Relaxed structures from a DFT study of the reaction Ge2H6(g) + H* → GeH3* + GeH4(g) (exchange with a surface group; the molecule's Ge atom gives one of its own H atoms to the leaving group, and takes the surface's) at a surface Si atom on H-covered Si0.5Ge0.5(001)-2×1, strained to the lattice of Si (−2.0%)

They can include metastable forms and reference structures, such as a clean host or a free molecule. Learned potentials proposed many of the starting structures, and made any amorphous part.

A slab (Ge57H54Si57), relaxed in r2SCAN+rVV10 with the first 64 atoms held:
168
Lattice="15.3748 0 0 0 15.3748 0 0 0 27.5" pbc="T T F"
H 1.922 0.803 6.033
H 5.766 0.766 6
H 9.609 0.803 6.033
H 13.453 0.766 6
H 1.922 3.04 6.033
H 9.609 3.04 6.033
H 5.766 3.078 6
H 13.453 3.078 6
H 1.922 4.647 6.033
H 5.766 4.647 6.033
H 9.609 4.61 6
H 13.453 4.61 6
H 1.922 6.884 6.033
H 5.766 6.884 6.033
H 9.609 6.921 6
H 13.453 6.921 6
H 1.922 8.453 6
H 5.766 8.453 6
H 9.609 8.453 6
H 13.453 8.491 6.033
H 13.453 10.728 6.033
H 1.922 10.765 6
H 5.766 10.765 6
H 9.609 10.765 6
H 1.922 12.335 6.033
H 5.766 12.335 6.033
H 9.609 12.297 6
H 13.453 12.335 6.033
H 1.922 14.571 6.033
H 5.766 14.571 6.033
H 9.609 14.609 6
H 13.453 14.571 6.033
Si 1.922 1.922 7.018
Ge 5.766 1.922 7.018
Si 9.609 1.922 7.018
Ge 13.453 1.922 7.018
Si 1.922 5.766 7.018
Si 5.766 5.766 7.018
Ge 9.609 5.766 7.018
Ge 13.453 5.766 7.018
Ge 1.922 9.609 7.018
Ge 5.766 9.609 7.018
Ge 9.609 9.609 7.018
Si 13.453 9.609 7.018
Si 1.922 13.453 7.018
Si 5.766 13.453 7.018
Ge 9.609 13.453 7.018
Si 13.453 13.453 7.018
Si 0 1.922 8.424
Ge 3.844 1.922 8.424
Si 7.687 1.922 8.424
Ge 11.531 1.922 8.424
Ge 0 5.766 8.424
Si 3.844 5.766 8.424
Ge 7.687 5.766 8.424
Ge 11.531 5.766 8.424
Ge 0 9.609 8.424
Si 3.844 9.609 8.424
Si 7.687 9.609 8.424
Si 11.531 9.609 8.424
Ge 0 13.453 8.424
Ge 3.844 13.453 8.424
Si 7.687 13.453 8.424
Si 11.531 13.453 8.424
Si 7.683 0.002 9.784
Si 15.342 0.029 9.81
Ge 7.654 3.818 9.836
Si 11.579 3.841 9.825
Ge 15.32 3.813 9.839
Si 3.868 3.87 9.79
Ge 3.847 7.69 9.818
Ge 7.682 7.715 9.846
Ge 11.548 7.718 9.843
Si 15.372 7.688 9.818
Ge 3.855 11.499 9.839
Si 7.688 11.528 9.782
Si 11.538 11.531 9.777
Si 15.362 11.53 9.818
Ge 3.844 0 9.869
Ge 11.56 15.344 9.858
Si 1.895 7.714 11.145
Si 1.891 11.508 11.143
Si 9.611 11.534 11.104
Si 9.574 15.362 11.15
Si 1.869 0.021 11.153
Ge 1.952 3.822 11.154
Ge 9.642 3.815 11.167
Si 9.614 7.724 11.188
Si 13.491 0.001 11.287
Si 13.422 3.81 11.29
Ge 5.721 3.851 11.315
Ge 5.758 7.7 11.337
Ge 13.499 7.706 11.298
Ge 5.811 11.517 11.298
Ge 13.446 11.545 11.255
Ge 5.807 15.371 11.303
Si 1.927 1.898 12.513
Si 9.598 1.878 12.505
Ge 1.915 5.796 12.517
Ge 9.623 5.789 12.534
Si 1.908 9.613 12.483
Si 9.602 9.646 12.48
Ge 1.9 13.448 12.486
Si 9.585 13.438 12.454
Si 13.444 1.906 12.679
Ge 13.488 5.729 12.739
Si 13.489 9.635 12.709
Si 13.488 13.476 12.691
Ge 5.726 1.92 12.797
Ge 5.766 5.774 12.817
Ge 5.772 9.615 12.832
Ge 5.782 13.441 12.796
Ge 11.451 13.459 13.944
Ge 0.064 1.949 13.998
Si 3.682 1.904 14.047
Ge 11.448 1.924 13.999
Si 0.106 5.77 14.049
Si 0.095 9.617 13.97
Si 3.678 9.606 14.027
Si 7.853 9.63 14.047
Ge 11.467 9.598 13.975
Si 0.065 13.422 14.006
Si 3.714 13.442 14.031
Si 7.845 13.427 14.024
Ge 7.805 1.894 14.074
Ge 3.723 5.801 14.135
Ge 7.811 5.796 14.142
Ge 11.475 5.766 14.097
Si 0.632 7.719 15.236
Si 0.633 11.515 15.233
Ge 3.077 3.806 15.35
Si 10.891 3.82 15.313
Si 0.645 3.864 15.29
Si 10.878 7.72 15.293
Si 3.025 7.752 15.298
Si 8.492 7.759 15.307
Ge 3.073 11.529 15.289
Si 8.423 11.538 15.274
Ge 10.856 11.536 15.284
Ge 0.635 15.342 15.293
Si 8.406 15.313 15.29
Ge 3.122 15.351 15.313
Ge 10.836 15.357 15.306
Ge 8.463 3.823 15.396
H 0.059 7.759 16.614
H 5.748 9.473 16.582
H 0.058 11.491 16.61
H 0.057 3.835 16.66
H 11.487 3.758 16.679
H 5.755 6.006 16.68
H 3.485 7.812 16.715
H 8.009 7.807 16.717
H 11.437 7.796 16.675
H 3.62 11.52 16.722
H 7.868 11.553 16.659
H 11.463 11.564 16.695
H 7.843 15.284 16.672
H 11.445 15.319 16.715
H 0.05 15.357 16.713
H 3.681 15.351 16.742
H 3.634 3.757 16.78
H 7.909 3.787 16.827
Ge 5.757 8.986 18.031
Ge 5.75 6.577 18.098
H 7.005 9.544 18.709
H 4.522 9.552 18.727
H 4.505 6.061 18.812
H 6.987 6.054 18.823

A slab (Ge57H54Si57), relaxed in r2SCAN+rVV10 with the first 64 atoms held:
168
Lattice="15.3748 0 0 0 15.3748 0 0 0 27.5" pbc="T T F"
H 1.922 0.803 6.033
H 5.766 0.766 6
H 9.609 0.803 6.033
H 13.453 0.766 6
H 1.922 3.04 6.033
H 9.609 3.04 6.033
H 5.766 3.078 6
H 13.453 3.078 6
H 1.922 4.647 6.033
H 5.766 4.647 6.033
H 9.609 4.61 6
H 13.453 4.61 6
H 1.922 6.884 6.033
H 5.766 6.884 6.033
H 9.609 6.921 6
H 13.453 6.921 6
H 1.922 8.453 6
H 5.766 8.453 6
H 9.609 8.453 6
H 13.453 8.491 6.033
H 13.453 10.728 6.033
H 1.922 10.765 6
H 5.766 10.765 6
H 9.609 10.765 6
H 1.922 12.335 6.033
H 5.766 12.335 6.033
H 9.609 12.297 6
H 13.453 12.335 6.033
H 1.922 14.571 6.033
H 5.766 14.571 6.033
H 9.609 14.609 6
H 13.453 14.571 6.033
Si 1.922 1.922 7.018
Ge 5.766 1.922 7.018
Si 9.609 1.922 7.018
Ge 13.453 1.922 7.018
Si 1.922 5.766 7.018
Si 5.766 5.766 7.018
Ge 9.609 5.766 7.018
Ge 13.453 5.766 7.018
Ge 1.922 9.609 7.018
Ge 5.766 9.609 7.018
Ge 9.609 9.609 7.018
Si 13.453 9.609 7.018
Si 1.922 13.453 7.018
Si 5.766 13.453 7.018
Ge 9.609 13.453 7.018
Si 13.453 13.453 7.018
Si 0 1.922 8.424
Ge 3.844 1.922 8.424
Si 7.687 1.922 8.424
Ge 11.531 1.922 8.424
Ge 0 5.766 8.424
Si 3.844 5.766 8.424
Ge 7.687 5.766 8.424
Ge 11.531 5.766 8.424
Ge 0 9.609 8.424
Si 3.844 9.609 8.424
Si 7.687 9.609 8.424
Si 11.531 9.609 8.424
Ge 0 13.453 8.424
Ge 3.844 13.453 8.424
Si 7.687 13.453 8.424
Si 11.531 13.453 8.424
Si 7.682 0.001 9.781
Si 15.342 0.028 9.81
Ge 7.658 3.819 9.836
Si 11.581 3.843 9.829
Ge 15.318 3.815 9.843
Si 3.866 3.87 9.79
Ge 3.845 7.69 9.817
Ge 7.685 7.713 9.845
Ge 11.55 7.717 9.845
Si 15.37 7.687 9.82
Ge 3.853 11.499 9.837
Si 7.688 11.53 9.778
Si 11.54 11.531 9.778
Si 15.361 11.529 9.819
Ge 3.842 0 9.868
Ge 11.561 15.344 9.858
Si 1.893 7.712 11.145
Si 1.89 11.508 11.143
Si 9.61 11.536 11.1
Si 9.572 15.359 11.145
Si 1.869 0.02 11.153
Ge 1.95 3.825 11.157
Ge 9.644 3.82 11.172
Si 9.617 7.72 11.189
Si 13.492 0 11.288
Ge 5.722 3.849 11.309
Si 13.422 3.817 11.302
Ge 5.759 7.698 11.33
Ge 13.499 7.702 11.306
Ge 5.81 11.522 11.29
Ge 13.447 11.541 11.262
Ge 5.806 15.37 11.298
Si 1.926 1.898 12.513
Si 9.593 1.875 12.497
Ge 1.911 5.798 12.523
Ge 9.631 5.792 12.549
Si 1.906 9.611 12.481
Si 9.599 9.647 12.47
Ge 1.901 13.448 12.486
Si 9.585 13.438 12.453
Si 13.446 1.906 12.68
Si 13.492 9.629 12.72
Si 13.488 13.475 12.695
Ge 5.725 1.917 12.789
Ge 13.488 5.735 12.767
Ge 5.77 5.77 12.807
Ge 5.772 9.62 12.815
Ge 5.782 13.443 12.791
Ge 11.449 13.458 13.947
Ge 0.066 1.949 14.003
Si 3.685 1.901 14.042
Ge 11.444 1.918 13.986
Si 0.104 9.611 13.982
Si 3.683 9.605 14.011
Si 7.847 9.63 14.031
Ge 11.456 9.598 13.967
Si 0.067 13.421 14.009
Si 3.716 13.443 14.029
Si 7.843 13.428 14.02
Ge 7.801 1.89 14.065
Si 0.114 5.778 14.076
Ge 3.731 5.803 14.124
Ge 7.809 5.798 14.142
Ge 11.472 5.772 14.135
Si 0.642 11.514 15.236
Ge 3.091 3.807 15.342
Si 10.876 3.801 15.31
Si 0.659 3.861 15.296
Si 0.673 7.725 15.26
Si 10.842 7.741 15.303
Si 3.075 7.756 15.308
Si 8.449 7.769 15.322
Ge 3.083 11.525 15.282
Si 8.415 11.534 15.266
Ge 10.848 11.533 15.283
Ge 0.638 15.342 15.295
Ge 3.126 15.35 15.312
Si 8.403 15.313 15.286
Ge 10.833 15.358 15.303
Ge 8.45 3.817 15.39
H 0.105 7.778 16.639
H 0.072 11.495 16.615
H 7.849 11.54 16.646
H 11.469 3.676 16.673
H 0.089 3.818 16.672
H 3.601 7.825 16.703
H 7.905 7.833 16.711
H 11.42 7.879 16.672
H 3.641 11.505 16.712
H 11.452 11.551 16.694
H 3.688 15.35 16.74
H 7.84 15.286 16.668
H 11.441 15.328 16.713
H 0.056 15.355 16.716
H 3.652 3.759 16.77
H 7.893 3.77 16.82
H 13.335 5.832 16.772
H 9.888 5.727 17.682
Ge 13.117 5.605 18.267
H 13.539 4.179 18.601
Ge 10.814 5.961 18.874
H 14.018 6.57 19.034
H 10.597 7.389 19.363
H 10.407 4.994 19.983

A slab (Ge57H54Si57), relaxed in r2SCAN+rVV10 with the first 64 atoms held:
168
Lattice="15.3748 0 0 0 15.3748 0 0 0 27.5" pbc="T T F"
H 1.922 0.803 6.033
H 5.766 0.766 6
H 9.609 0.803 6.033
H 13.453 0.766 6
H 1.922 3.04 6.033
H 9.609 3.04 6.033
H 5.766 3.078 6
H 13.453 3.078 6
H 1.922 4.647 6.033
H 5.766 4.647 6.033
H 9.609 4.61 6
H 13.453 4.61 6
H 1.922 6.884 6.033
H 5.766 6.884 6.033
H 9.609 6.921 6
H 13.453 6.921 6
H 1.922 8.453 6
H 5.766 8.453 6
H 9.609 8.453 6
H 13.453 8.491 6.033
H 13.453 10.728 6.033
H 1.922 10.765 6
H 5.766 10.765 6
H 9.609 10.765 6
H 1.922 12.335 6.033
H 5.766 12.335 6.033
H 9.609 12.297 6
H 13.453 12.335 6.033
H 1.922 14.571 6.033
H 5.766 14.571 6.033
H 9.609 14.609 6
H 13.453 14.571 6.033
Si 1.922 1.922 7.018
Ge 5.766 1.922 7.018
Si 9.609 1.922 7.018
Ge 13.453 1.922 7.018
Si 1.922 5.766 7.018
Si 5.766 5.766 7.018
Ge 9.609 5.766 7.018
Ge 13.453 5.766 7.018
Ge 1.922 9.609 7.018
Ge 5.766 9.609 7.018
Ge 9.609 9.609 7.018
Si 13.453 9.609 7.018
Si 1.922 13.453 7.018
Si 5.766 13.453 7.018
Ge 9.609 13.453 7.018
Si 13.453 13.453 7.018
Si 0 1.922 8.424
Ge 3.844 1.922 8.424
Si 7.687 1.922 8.424
Ge 11.531 1.922 8.424
Ge 0 5.766 8.424
Si 3.844 5.766 8.424
Ge 7.687 5.766 8.424
Ge 11.531 5.766 8.424
Ge 0 9.609 8.424
Si 3.844 9.609 8.424
Si 7.687 9.609 8.424
Si 11.531 9.609 8.424
Ge 0 13.453 8.424
Ge 3.844 13.453 8.424
Si 7.687 13.453 8.424
Si 11.531 13.453 8.424
Si 7.684 0.002 9.783
Si 15.342 0.029 9.81
Ge 7.656 3.818 9.834
Si 11.582 3.841 9.825
Ge 15.319 3.814 9.841
Si 3.867 3.869 9.788
Ge 3.845 7.691 9.817
Ge 7.682 7.715 9.845
Ge 11.549 7.719 9.844
Si 15.371 7.689 9.82
Ge 3.854 11.498 9.838
Si 7.689 11.528 9.782
Si 11.538 11.53 9.779
Si 15.361 11.528 9.82
Ge 3.842 0.001 9.868
Ge 11.562 15.345 9.857
Si 1.895 7.715 11.146
Si 1.89 11.507 11.145
Si 9.611 11.53 11.107
Si 9.576 15.363 11.146
Si 1.869 0.021 11.153
Ge 1.952 3.824 11.155
Ge 9.645 3.812 11.164
Si 9.615 7.726 11.188
Si 13.491 0.001 11.288
Ge 5.72 3.847 11.307
Si 13.423 3.813 11.296
Ge 5.757 7.701 11.334
Ge 13.498 7.707 11.303
Ge 5.811 11.517 11.295
Ge 13.445 11.541 11.263
Ge 5.806 15.371 11.299
Si 9.59 13.44 12.447
Si 1.927 1.898 12.512
Si 9.599 1.877 12.504
Ge 1.916 5.798 12.518
Ge 9.63 5.787 12.526
Si 1.909 9.612 12.486
Si 9.599 9.643 12.488
Ge 1.901 13.449 12.486
Si 13.444 1.907 12.681
Ge 13.489 5.734 12.749
Si 13.486 9.63 12.723
Si 13.488 13.476 12.692
Ge 5.726 1.919 12.793
Ge 5.763 5.769 12.802
Ge 5.77 9.618 12.829
Ge 5.779 13.443 12.789
Ge 11.45 13.458 13.945
Ge 0.065 1.949 13.999
Si 3.684 1.903 14.044
Ge 11.448 1.923 14
Si 0.1 9.612 13.979
Si 3.681 9.606 14.027
Ge 11.459 9.593 13.991
Si 0.066 13.422 14.006
Si 3.715 13.443 14.03
Si 7.844 13.433 14.007
Ge 7.804 1.892 14.069
Si 0.113 5.775 14.058
Ge 3.728 5.803 14.129
Ge 7.81 5.79 14.116
Ge 11.47 5.771 14.104
Si 7.844 9.627 14.054
Si 0.636 11.516 15.234
Ge 3.083 3.807 15.345
Si 10.886 3.821 15.312
Si 0.65 3.865 15.29
Si 0.657 7.719 15.25
Si 8.46 7.743 15.308
Si 10.851 7.715 15.31
Si 3.057 7.753 15.312
Ge 3.076 11.53 15.29
Si 8.416 11.549 15.261
Ge 10.848 11.54 15.291
Ge 0.637 15.343 15.293
Si 8.403 15.311 15.285
Ge 3.124 15.351 15.312
Ge 10.833 15.356 15.306
Ge 8.458 3.826 15.386
H 0.078 7.758 16.626
H 0.057 11.498 16.61
H 7.841 11.606 16.635
H 0.066 3.833 16.663
H 11.478 3.756 16.68
H 7.928 7.738 16.699
H 3.557 7.812 16.716
H 11.409 7.785 16.692
H 5.828 9.667 16.737
H 3.626 11.523 16.722
H 11.445 11.572 16.706
H 7.835 15.278 16.664
H 11.439 15.319 16.716
H 0.053 15.357 16.714
H 3.684 15.352 16.741
H 3.642 3.759 16.774
H 7.898 3.799 16.816
Ge 5.968 9.29 18.211
H 9.234 9.601 18.162
H 5.812 7.778 18.336
H 4.836 9.956 18.989
Ge 8.092 9.97 19.104
H 8.128 11.475 19.338
H 8.322 9.269 20.44

A slab (Ge56H50Si57), relaxed in r2SCAN+rVV10 with the first 64 atoms held:
163
Lattice="15.3748 0 0 0 15.3748 0 0 0 27.5" pbc="T T F"
H 1.922 0.803 6.033
H 5.766 0.766 6
H 9.609 0.803 6.033
H 13.453 0.766 6
H 1.922 3.04 6.033
H 9.609 3.04 6.033
H 5.766 3.078 6
H 13.453 3.078 6
H 1.922 4.647 6.033
H 5.766 4.647 6.033
H 9.609 4.61 6
H 13.453 4.61 6
H 1.922 6.884 6.033
H 5.766 6.884 6.033
H 9.609 6.921 6
H 13.453 6.921 6
H 1.922 8.453 6
H 5.766 8.453 6
H 9.609 8.453 6
H 13.453 8.491 6.033
H 13.453 10.728 6.033
H 1.922 10.765 6
H 5.766 10.765 6
H 9.609 10.765 6
H 1.922 12.335 6.033
H 5.766 12.335 6.033
H 9.609 12.297 6
H 13.453 12.335 6.033
H 1.922 14.571 6.033
H 5.766 14.571 6.033
H 9.609 14.609 6
H 13.453 14.571 6.033
Si 1.922 1.922 7.018
Ge 5.766 1.922 7.018
Si 9.609 1.922 7.018
Ge 13.453 1.922 7.018
Si 1.922 5.766 7.018
Si 5.766 5.766 7.018
Ge 9.609 5.766 7.018
Ge 13.453 5.766 7.018
Ge 1.922 9.609 7.018
Ge 5.766 9.609 7.018
Ge 9.609 9.609 7.018
Si 13.453 9.609 7.018
Si 1.922 13.453 7.018
Si 5.766 13.453 7.018
Ge 9.609 13.453 7.018
Si 13.453 13.453 7.018
Si 0 1.922 8.424
Ge 3.844 1.922 8.424
Si 7.687 1.922 8.424
Ge 11.531 1.922 8.424
Ge 0 5.766 8.424
Si 3.844 5.766 8.424
Ge 7.687 5.766 8.424
Ge 11.531 5.766 8.424
Ge 0 9.609 8.424
Si 3.844 9.609 8.424
Si 7.687 9.609 8.424
Si 11.531 9.609 8.424
Ge 0 13.453 8.424
Ge 3.844 13.453 8.424
Si 7.687 13.453 8.424
Si 11.531 13.453 8.424
Si 7.684 0.001 9.785
Si 15.342 0.028 9.811
Ge 7.657 3.817 9.835
Si 11.58 3.843 9.827
Ge 15.319 3.814 9.842
Si 3.868 3.87 9.788
Ge 3.845 7.69 9.816
Ge 7.682 7.714 9.844
Ge 11.55 7.719 9.843
Si 15.371 7.689 9.819
Ge 3.855 11.499 9.838
Si 7.691 11.529 9.782
Si 11.541 11.533 9.777
Si 15.362 11.529 9.82
Ge 3.843 0 9.869
Ge 11.56 15.344 9.859
Si 1.894 7.712 11.143
Si 1.89 11.507 11.143
Si 9.615 11.535 11.102
Si 1.87 0.019 11.154
Ge 1.952 3.823 11.155
Ge 9.643 3.814 11.168
Si 9.616 7.723 11.185
Si 9.575 15.362 11.151
Si 13.491 0.001 11.289
Ge 5.721 3.845 11.308
Si 13.421 3.815 11.298
Ge 5.758 7.697 11.331
Ge 13.498 7.707 11.303
Ge 5.812 11.52 11.293
Ge 13.446 11.541 11.263
Ge 5.807 15.37 11.301
Si 1.927 1.898 12.511
Si 9.598 1.878 12.507
Ge 1.913 5.796 12.518
Ge 9.625 5.791 12.532
Si 1.906 9.61 12.481
Si 9.607 9.644 12.472
Ge 1.902 13.447 12.488
Si 9.587 13.437 12.453
Si 13.443 1.907 12.681
Si 13.489 9.63 12.723
Si 13.488 13.475 12.695
Ge 5.726 1.918 12.794
Ge 13.486 5.736 12.753
Ge 5.765 5.767 12.805
Ge 5.771 9.616 12.819
Ge 5.782 13.442 12.792
Ge 11.449 13.457 13.946
Ge 0.065 1.948 13.998
Si 3.683 1.902 14.043
Ge 11.447 1.924 14.002
Si 0.101 9.611 13.977
Si 3.683 9.602 14.015
Si 7.853 9.626 14.026
Ge 11.457 9.592 13.985
Si 0.068 13.419 14.009
Si 3.717 13.441 14.03
Si 7.843 13.427 14.02
Ge 7.803 1.893 14.072
Si 0.112 5.776 14.06
Ge 3.727 5.802 14.126
Ge 7.806 5.798 14.13
Ge 11.466 5.772 14.11
Si 0.643 11.513 15.236
Ge 3.082 3.807 15.345
Si 10.884 3.82 15.316
Si 0.65 3.863 15.291
Si 0.662 7.719 15.252
Si 10.837 7.72 15.307
Si 3.063 7.754 15.31
Si 8.443 7.765 15.322
Ge 3.083 11.523 15.283
Si 8.412 11.533 15.264
Ge 10.845 11.534 15.286
Ge 0.637 15.342 15.293
Si 8.403 15.311 15.29
Ge 3.124 15.35 15.312
Ge 10.835 15.356 15.307
Ge 8.457 3.825 15.391
H 0.085 7.761 16.628
H 0.072 11.491 16.615
H 7.841 11.538 16.643
H 0.064 3.831 16.662
H 11.477 3.754 16.683
H 3.574 7.818 16.709
H 11.397 7.797 16.689
H 3.64 11.504 16.713
H 11.446 11.561 16.699
H 7.841 15.28 16.671
H 11.439 15.32 16.717
H 0.055 15.358 16.715
H 3.682 15.354 16.741
H 3.643 3.761 16.773
H 7.901 3.785 16.822
Ge 7.564 7.895 17.521
H 6.085 8.274 17.477
H 7.698 6.553 18.235
H 8.308 8.951 18.336
